Relaxed surfaces of AlMo3B8 (P6/mmm)

Miller indices refer to the conventional cell with roughly a = 6.1 Å, c = 3.2 Å. A slab's termination, or an adsorbate's site, needn't be the most stable one. Unless it was free, the lattice is the bulk crystal's, which may come from another functional.

A (20-21) slab (6 Al, 48 B and 18 Mo atoms), relaxed in r2SCAN:
72
Lattice="6.0708 0 0 3.0354 8.3282 0 0 0 25.4754" pbc="T T F"
B 1.522 0.907 7.323
B 4.549 0.907 7.323
B 3.035 5.06 7.389
B 6.071 5.191 7.397
B 3.035 0.305 7.511
B 6.071 0.295 7.53
Al 6.071 2.565 7.6
Mo 3.035 2.677 7.799
B 4.581 4.459 7.777
B 7.56 4.459 7.777
Mo 4.562 6.898 7.831
Mo 7.58 6.898 7.831
B 1.484 3.35 9.31
B 4.587 3.35 9.31
B 3.035 7.481 9.385
B 6.071 7.482 9.415
Mo 1.499 0.936 9.732
Mo 4.572 0.936 9.732
Mo 3.035 5.03 9.688
Al 6.071 5.091 9.679
B 6.071 2.768 9.938
B 3.035 2.71 9.975
B 4.578 6.895 10.051
B 7.563 6.895 10.051
B 6.071 1.58 11.339
B 3.035 1.541 11.388
B 4.571 5.746 11.366
B 7.571 5.746 11.366
Mo 1.545 3.377 11.71
Mo 4.526 3.377 11.71
Al 6.071 7.537 11.717
Mo 3.035 7.524 11.785
B 6.071 5.193 12.019
B 1.546 0.996 12.071
B 4.524 0.996 12.071
B 3.035 5.181 12.09
B 6.071 4.023 13.385
B 4.582 8.208 13.404
B 7.56 8.208 13.404
B 3.035 4.011 13.456
Mo 6.071 1.68 13.69
Al 3.035 1.667 13.758
Mo 4.58 5.827 13.765
Mo 7.561 5.827 13.765
B 1.535 3.458 14.109
B 4.536 3.458 14.109
B 3.035 7.624 14.137
B 6.071 7.663 14.088
B 1.543 2.309 15.424
B 4.528 2.309 15.424
B 3.035 6.436 15.537
B 6.071 6.494 15.5
Mo 4.534 8.268 15.743
Mo 7.607 8.268 15.743
Al 3.035 4.113 15.796
Mo 6.071 4.174 15.787
B 3.035 1.722 16.06
B 6.071 1.724 16.09
B 4.519 5.854 16.165
B 7.623 5.854 16.165
Mo 1.526 2.306 17.644
Mo 4.544 2.306 17.644
B 4.525 4.745 17.699
B 7.617 4.745 17.699
Mo 6.071 6.527 17.677
B 6.071 0.581 17.945
Al 3.035 6.639 17.875
B 3.035 0.571 17.965
B 3.035 4.013 18.079
B 6.071 4.144 18.086
B 4.557 8.297 18.153
B 7.584 8.297 18.153

A (11-21) slab (5 Al, 40 B and 15 Mo atoms), relaxed in r2SCAN with the first 24 atoms held:
60
Lattice="6.8763 0 0 -1.1631 6.7773 0 0 0 24.5511" pbc="T T F"
B 4.955 0.44 10.626
B 3.593 1.588 10.626
Mo 5.713 2.699 10.626
B 0.957 3.81 10.626
B -0.405 4.958 10.626
Mo 1.694 6.087 10.626
Mo 0.177 0.21 11.732
B 2.275 1.361 11.714
B 0.957 2.473 11.714
Al 3.033 3.598 11.732
B 5.11 4.724 11.75
B 3.792 5.835 11.75
Mo 4.373 1.109 12.838
B 6.472 2.239 12.838
B 5.11 3.387 12.838
Mo 0.354 4.498 12.838
B 2.474 5.609 12.838
B 1.112 6.757 12.838
Mo 1.694 2.009 13.943
B 3.792 3.161 13.925
B 2.474 4.272 13.925
Al 4.55 5.398 13.943
B 6.472 0.857 13.961
B -0.25 6.523 13.961
Al 0.017 0.021 7.444
B 5.028 4.673 7.356
B 3.755 5.746 7.356
B 2.221 1.357 7.47
B 0.962 2.419 7.47
Mo 2.977 3.531 7.599
B 5.075 3.171 8.182
B 2.267 5.538 8.182
B 6.389 2.071 8.312
B 0.961 6.648 8.312
Mo 4.301 0.959 8.491
Mo 0.218 4.401 8.491
B 6.384 0.743 9.526
B -0.347 6.418 9.526
Al 1.546 1.834 9.565
B 3.649 2.99 9.591
B 2.329 4.102 9.591
Mo 4.434 5.26 9.6
B 5.145 0.581 15.025
B 3.75 1.717 15.029
Mo 5.88 2.919 14.994
B 1.058 3.987 15.029
B -0.298 5.169 15.025
Mo 1.883 6.289 14.994
Mo 3.129 3.712 16.098
B 5.25 4.912 16.234
B 3.953 6.005 16.234
B 2.341 1.467 16.334
B 1.049 2.556 16.334
Mo 4.457 1.202 17.006
Mo 0.431 4.596 17.006
B 2.409 0.013 17.236
Al 0.231 0.273 17.168
B -0.394 2.377 17.236
B 5.204 3.449 17.188
B 2.519 5.713 17.188

A (10-11) slab (8 Al, 64 B and 24 Mo atoms), relaxed in r2SCAN:
96
Lattice="6.0708 0 0 0 12.3402 0 0 0 25.5871" pbc="T T F"
Al 0 0.035 7.318
Mo 3.035 0.313 7.586
B 3.035 2.501 7.861
B 0 2.599 7.907
B 1.485 1.816 7.976
B 4.586 1.816 7.976
B 0 8.672 7.984
B 3.035 8.762 7.993
B 1.528 7.967 8.189
B 4.542 7.967 8.189
Mo 1.484 3.997 8.883
Mo 4.587 3.997 8.883
Mo 1.495 10.202 8.85
Mo 4.576 10.202 8.85
B 1.517 6.368 8.968
B 4.554 6.368 8.968
B 1.496 0.246 9.138
B 4.575 0.246 9.138
B 3.035 5.625 9.39
B 0 5.651 9.425
B 3.035 11.809 9.59
B 0 11.86 9.574
Al 3.035 7.764 9.996
Mo 3.035 1.744 10.149
Al 0 1.757 10.054
Mo 0 7.914 10.17
B 3.035 4.124 10.535
B 3.035 10.216 10.532
B 0 10.26 10.546
B 0 4.1 10.58
B 1.488 3.335 11.006
B 4.583 3.335 11.006
B 1.559 9.469 10.988
B 4.512 9.469 10.988
Mo 1.535 5.673 11.416
Mo 4.536 5.673 11.416
Mo 1.518 11.806 11.444
Mo 4.553 11.806 11.444
B 1.497 1.835 11.883
B 4.574 1.835 11.883
B 1.558 7.992 11.886
B 4.513 7.992 11.886
B 0 1.093 12.316
B 3.035 7.254 12.345
B 3.035 1.052 12.356
B 0 7.225 12.362
Al 0 3.392 12.802
Mo 3.035 3.407 12.809
Mo 0 9.524 12.778
Al 3.035 9.54 12.785
B 0 5.678 13.242
B 3.035 5.706 13.225
B 0 11.879 13.231
B 3.035 11.838 13.271
B 1.478 4.939 13.701
B 4.593 4.939 13.701
B 1.538 11.096 13.704
B 4.532 11.096 13.704
Mo 1.517 1.125 14.143
Mo 4.554 1.125 14.143
Mo 1.501 7.258 14.171
Mo 4.57 7.258 14.171
B 1.476 3.462 14.599
B 4.595 3.462 14.599
B 1.548 9.596 14.581
B 4.523 9.596 14.581
B 3.035 2.672 15.041
B 3.035 8.832 15.007
B 0 2.715 15.055
B 0 8.808 15.052
Mo 3.035 5.017 15.417
Mo 0 11.188 15.438
Al 3.035 11.174 15.533
Al 0 5.167 15.591
B 0 1.122 15.997
B 3.035 1.071 16.013
B 0 7.306 16.198
B 3.035 7.281 16.162
B 1.539 0.345 16.449
B 4.531 0.345 16.449
B 1.518 6.564 16.619
B 4.552 6.564 16.619
Mo 1.541 2.729 16.737
Mo 4.53 2.729 16.737
Mo 1.552 8.935 16.704
Mo 4.519 8.935 16.704
B 1.507 4.965 17.398
B 4.564 4.965 17.398
B 0 4.169 17.594
B 3.035 4.259 17.603
B 1.551 11.115 17.611
B 4.52 11.115 17.611
B 3.035 10.332 17.68
B 0 10.431 17.726
Mo 0 0.278 18.001
Al 3.035 0.556 18.269
